Relaxed structures from a DFT study of the bcc Mo(110) / 7 atomic planes of N-terminated rock-salt TaN(111) / bcc Mo(110) junction

They can include metastable forms and reference structures, such as a clean host or a free molecule. Learned potentials proposed many of the starting structures, and made any amorphous part.

The stack (Mo60N20Ta15), relaxed in r2SCAN under constraints:
95
Lattice="5.4331 0 0 -2.7166 7.7359 0 0 0 42" pbc="T T F"
Mo 0.906 1.289 6.5
Mo 3.622 1.289 6.5
Mo 0 3.868 6.5
Mo 2.717 3.868 6.5
Mo -0.906 6.447 6.5
Mo 1.811 6.447 6.5
Mo 0 0 8.73
Mo 2.717 0 8.73
Mo -0.906 2.579 8.73
Mo 1.811 2.579 8.73
Mo -1.811 5.157 8.73
Mo 0.906 5.157 8.73
Mo 2.716 3.864 10.944
Mo 0.91 1.281 10.962
Mo 3.614 1.299 10.964
Mo -0.001 3.87 10.968
Mo -0.91 6.446 10.962
Mo 1.812 6.441 10.967
Mo 0 0.011 13.203
Mo -0.893 2.571 13.162
Mo 1.792 2.577 13.209
Mo -1.807 5.166 13.214
Mo 0.907 5.157 13.178
Mo -0.016 7.709 13.206
Mo 3.581 1.219 15.274
Mo 2.805 3.859 15.35
Mo 0.035 3.89 15.432
Mo -0.983 6.428 15.385
Mo 0.942 1.373 15.479
Mo 1.803 6.42 15.467
N 0.274 5.556 16.953
N -2.409 6.919 17.132
N 2.677 0.914 17.199
N 0.263 2.53 17.206
N 2.835 3.916 17.392
Ta 4.643 0.86 17.802
Ta -0.733 4.091 18.214
Ta 1.935 5.537 18.374
Ta -0.726 6.963 18.38
Ta 2.01 2.399 18.488
N 1.16 7.32 19.397
N 0.968 0.834 19.532
N 3.924 2.369 19.46
N 1.005 3.928 19.652
N -1.752 5.324 19.674
Ta 0.172 5.639 20.667
Ta 2.844 7.015 20.708
Ta 2.845 0.856 20.829
Ta 0.031 2.342 20.906
Ta 2.829 3.735 20.948
N -0.675 4.052 21.974
N 1.929 5.408 21.997
N 4.739 0.809 22.132
N -0.942 7.016 22.121
N 1.759 2.143 22.218
Ta 0.971 7.001 23.151
Ta 3.686 2.429 23.255
Ta 1.036 3.857 23.356
Ta -1.751 5.308 23.362
Ta 1.042 0.8 23.787
N 0.107 5.494 24.24
N 2.991 0.736 24.422
N 2.719 6.858 24.419
N -0.074 2.441 24.525
N 2.743 3.853 24.691
Mo 4.782 0.293 26.141
Mo 1.182 2.973 26.162
Mo 2.97 5.51 26.203
Mo 2.125 0.439 26.35
Mo 3.969 2.967 26.267
Mo 0.195 5.534 26.284
Mo 0.282 1.65 28.433
Mo 3.012 1.685 28.425
Mo -0.625 4.232 28.424
Mo 1.205 6.822 28.419
Mo 2.092 4.242 28.454
Mo -1.543 6.826 28.468
Mo 2.1 0.362 30.668
Mo 4.805 0.38 30.67
Mo 1.187 2.955 30.667
Mo 3.907 2.952 30.67
Mo 0.283 5.534 30.687
Mo 2.999 5.528 30.665
Mo 0.282 1.662 32.903
Mo 2.999 1.662 32.903
Mo -0.623 4.24 32.903
Mo 2.094 4.24 32.903
Mo -1.529 6.819 32.903
Mo 1.188 6.819 32.903
Mo 2.094 0.372 35.133
Mo 4.81 0.372 35.133
Mo 1.188 2.951 35.133
Mo 3.905 2.951 35.133
Mo 0.282 5.53 35.133
Mo 2.999 5.53 35.133

The stack (Mo60N20Ta15), relaxed in r2SCAN under constraints:
95
Lattice="5.4331 0 0 -2.7166 7.7359 0 0 0 42" pbc="T T F"
Mo 0.906 1.289 6.5
Mo 3.622 1.289 6.5
Mo 0 3.868 6.5
Mo 2.717 3.868 6.5
Mo -0.906 6.447 6.5
Mo 1.811 6.447 6.5
Mo 0 0 8.73
Mo 2.717 0 8.73
Mo -0.906 2.579 8.73
Mo 1.811 2.579 8.73
Mo -1.811 5.157 8.73
Mo 0.906 5.157 8.73
Mo 0.905 1.301 10.953
Mo 3.631 1.289 10.971
Mo -0.002 3.866 10.954
Mo 2.716 3.87 10.965
Mo 1.818 6.448 10.958
Mo -0.907 6.454 10.964
Mo 2.7 0.003 13.176
Mo 1.814 2.566 13.162
Mo 4.514 2.579 13.201
Mo -1.796 5.139 13.194
Mo 0.903 5.164 13.202
Mo 2.707 7.715 13.216
Mo 1.862 6.455 15.317
Mo 0.844 1.28 15.367
Mo 0.154 3.905 15.382
Mo 2.733 3.875 15.42
Mo 3.527 1.297 15.453
Mo -0.868 6.505 15.566
N 3.105 5.447 16.849
N 0.68 7.233 16.948
N 3.312 2.68 17.165
N 0.544 1.298 17.409
N 0.606 4.146 17.367
Ta 2.424 0.996 18.045
Ta 2.559 7.196 17.995
Ta -0.463 5.778 18.159
Ta 2.414 4.194 18.435
Ta -0.453 2.736 18.455
N 4.109 0.965 19.406
N 1.36 5.931 19.41
N 1.543 2.672 19.638
N -1.254 7.419 19.562
N -1.048 4.343 19.714
Ta 3.214 5.767 20.672
Ta 0.417 1.268 20.759
Ta 3.389 2.675 20.844
Ta 0.784 4.366 20.93
Ta 0.624 7.398 20.871
N 2.253 1.176 22.012
N -0.419 5.911 21.999
N 2.537 7.344 21.989
N -0.091 2.798 22.19
N 2.663 4.15 22.216
Ta 4.232 1.154 23.176
Ta 1.594 5.784 23.18
Ta -0.889 4.349 23.451
Ta -0.94 7.374 23.533
Ta 1.752 2.594 23.689
N 0.54 1.077 24.225
N 3.357 5.87 24.347
N 0.923 7.297 24.478
N 3.696 2.714 24.648
N 1.051 4.362 24.653
Mo 3.393 0.965 26.038
Mo -0.291 3.519 26.121
Mo 1.666 6.126 26.085
Mo 0.771 0.98 26.241
Mo 2.431 3.526 26.245
Mo -1.212 6.089 26.233
Mo 1.604 2.272 28.375
Mo 4.306 2.25 28.408
Mo 0.685 4.842 28.385
Mo 3.406 4.823 28.397
Mo -0.188 7.403 28.389
Mo 2.486 7.417 28.378
Mo 0.69 0.95 30.632
Mo 3.401 0.963 30.613
Mo -0.211 3.536 30.622
Mo 2.495 3.54 30.626
Mo -1.127 6.125 30.616
Mo 1.595 6.116 30.619
Mo 1.595 2.253 32.853
Mo 4.311 2.253 32.853
Mo 0.689 4.831 32.853
Mo 3.406 4.831 32.853
Mo -0.216 7.41 32.853
Mo 2.5 7.41 32.853
Mo 0.689 0.963 35.083
Mo 3.406 0.963 35.083
Mo -0.216 3.542 35.083
Mo 2.5 3.542 35.083
Mo -1.122 6.12 35.083
Mo 1.595 6.12 35.083

The stack (Mo60N20Ta15), relaxed in r2SCAN under constraints:
95
Lattice="5.4331 0 0 -2.7166 7.7359 0 0 0 42" pbc="T T F"
Mo 0.906 1.289 6.5
Mo 3.622 1.289 6.5
Mo 0 3.868 6.5
Mo 2.717 3.868 6.5
Mo -0.906 6.447 6.5
Mo 1.811 6.447 6.5
Mo 0 0 8.73
Mo 2.717 0 8.73
Mo -0.906 2.579 8.73
Mo 1.811 2.579 8.73
Mo -1.811 5.157 8.73
Mo 0.906 5.157 8.73
Mo 0.91 1.291 10.955
Mo 3.617 1.296 10.964
Mo 0.005 3.869 10.969
Mo 2.716 3.881 10.953
Mo 1.817 6.441 10.966
Mo -0.906 6.45 10.965
Mo 0.008 0.008 13.187
Mo -0.904 2.582 13.175
Mo 1.798 2.564 13.21
Mo -1.795 5.151 13.207
Mo 0.873 5.162 13.197
Mo 0.005 7.726 13.192
Mo 0.974 1.309 15.329
Mo 2.624 3.852 15.345
Mo 1.907 6.485 15.334
Mo 3.689 1.304 15.441
Mo -0.955 6.441 15.523
Mo -0.011 3.866 15.551
N 2.328 0.5 16.942
N -0.332 2.088 16.931
N -0.3 5.227 17.152
N 2.723 6.696 17.25
N 2.809 3.662 17.361
Ta 1.535 2.213 17.972
Ta 1.598 5.156 17.991
Ta 4.234 0.455 18.099
Ta -0.902 3.617 18.439
Ta -0.95 6.791 18.421
N 0.718 0.648 19.413
N 3.497 2.05 19.508
N 1.123 3.68 19.566
N 3.522 5.196 19.573
N 1.049 6.611 19.566
Ta 2.646 0.46 20.651
Ta -0.031 2.154 20.696
Ta 0.008 5.109 20.701
Ta 2.805 6.786 20.887
Ta 2.843 3.662 20.963
N 4.384 0.609 21.967
N 1.799 2.101 21.978
N -0.632 6.676 22.023
N 1.764 5.199 22.079
N -0.601 3.622 22.157
Ta 0.935 0.483 23.089
Ta -1.695 5.218 23.133
Ta 3.61 2.212 23.351
Ta 1.123 6.782 23.531
Ta 1.108 3.583 23.64
N 2.706 0.547 24.203
N 0.032 1.907 24.383
N 0.033 5.281 24.376
N 3.028 6.724 24.458
N 3.161 3.839 24.667
Mo -1.561 5.52 26.032
Mo 0.202 0.351 26.1
Mo -0.696 2.877 26.119
Mo 2.92 0.406 26.237
Mo 2.055 2.995 26.235
Mo 1.003 5.506 26.194
Mo 1.104 1.655 28.41
Mo 3.857 1.663 28.366
Mo 0.196 4.232 28.364
Mo 2.935 4.24 28.361
Mo -0.707 6.819 28.368
Mo 2.044 6.81 28.358
Mo 0.213 0.371 30.598
Mo 2.935 0.361 30.614
Mo 2.028 2.943 30.598
Mo -0.696 2.951 30.611
Mo -1.597 5.526 30.605
Mo 1.121 5.532 30.597
Mo 1.119 1.659 32.836
Mo 3.835 1.659 32.836
Mo 0.213 4.238 32.836
Mo 2.93 4.238 32.836
Mo -0.692 6.816 32.836
Mo 2.024 6.816 32.836
Mo 0.213 0.37 35.066
Mo 2.93 0.37 35.066
Mo -0.692 2.948 35.066
Mo 2.024 2.948 35.066
Mo -1.598 5.527 35.066
Mo 1.119 5.527 35.066

One of the parted halves (Mo30N20Ta15), relaxed in r2SCAN with the first 12 atoms held:
65
Lattice="5.4331 0 0 -2.7166 7.7359 0 0 0 42" pbc="T T F"
Mo 0.906 1.289 6.5
Mo 3.622 1.289 6.5
Mo 0 3.868 6.5
Mo 2.717 3.868 6.5
Mo -0.906 6.447 6.5
Mo 1.811 6.447 6.5
Mo 0 0 8.73
Mo 2.717 0 8.73
Mo -0.906 2.579 8.73
Mo 1.811 2.579 8.73
Mo -1.811 5.157 8.73
Mo 0.906 5.157 8.73
Mo 0.905 1.302 10.954
Mo 3.632 1.288 10.97
Mo -0.003 3.867 10.955
Mo 2.714 3.871 10.966
Mo 1.818 6.449 10.957
Mo -0.907 6.453 10.968
Mo 2.702 0 13.172
Mo 1.815 2.566 13.161
Mo 4.506 2.579 13.199
Mo -1.802 5.138 13.197
Mo 0.904 5.164 13.209
Mo 2.705 7.715 13.218
Mo 1.875 6.457 15.329
Mo 0.851 1.272 15.355
Mo 0.139 3.898 15.353
Mo 2.719 3.869 15.449
Mo 3.532 1.303 15.46
Mo -0.858 6.516 15.56
N 3.136 5.45 16.86
N 0.706 7.253 16.948
N 3.338 2.663 17.166
N 0.643 4.128 17.334
N 0.531 1.273 17.396
Ta 2.395 0.997 18.042
Ta 2.566 7.176 18.028
Ta -0.42 5.768 18.124
Ta -0.422 2.745 18.462
Ta 2.416 4.168 18.451
N 4.152 0.979 19.42
N 1.413 5.928 19.383
N 1.511 2.549 19.612
N -1.168 7.371 19.581
N -1.06 4.393 19.687
Ta 3.392 2.688 20.734
Ta 3.241 5.779 20.747
Ta 0.441 1.152 20.839
Ta 0.835 4.312 20.767
Ta 0.729 7.352 20.896
N 2.36 1.166 22.062
N -0.221 2.785 22.103
N 2.496 4.149 22.149
N -0.317 5.798 22.071
N 2.652 7.269 22.122
Ta 4.271 1.044 23.226
Ta 1.544 5.893 23.322
Ta -1.151 4.191 23.538
Ta 1.579 2.699 23.62
Ta -1.186 7.319 23.641
N 0.659 4.263 24.337
N 0.621 1.164 24.355
N 3.374 2.668 24.354
N 3.358 5.744 24.363
N 0.607 7.325 24.369

One of the parted halves (Mo30), relaxed in r2SCAN with the first 12 atoms held:
30
Lattice="5.4331 0 0 -2.7166 7.7359 0 0 0 42" pbc="T T F"
Mo 1.595 2.253 32.853
Mo 4.311 2.253 32.853
Mo 0.689 4.831 32.853
Mo 3.406 4.831 32.853
Mo -0.216 7.41 32.853
Mo 2.5 7.41 32.853
Mo 0.689 0.963 35.083
Mo 3.406 0.963 35.083
Mo -0.216 3.542 35.083
Mo 2.5 3.542 35.083
Mo -1.122 6.12 35.083
Mo 1.595 6.12 35.083
Mo 0.689 0.964 26.255
Mo 3.406 0.963 26.257
Mo -0.217 3.541 26.257
Mo 2.5 3.542 26.256
Mo -1.122 6.121 26.256
Mo 1.595 6.119 26.256
Mo 1.595 2.252 28.379
Mo 4.311 2.252 28.379
Mo 0.689 4.831 28.379
Mo 3.405 4.831 28.379
Mo -0.216 7.41 28.379
Mo 2.5 7.41 28.379
Mo 0.689 0.963 30.622
Mo 3.406 0.963 30.622
Mo -0.216 3.542 30.622
Mo 2.5 3.542 30.622
Mo -1.122 6.121 30.622
Mo 1.595 6.12 30.622
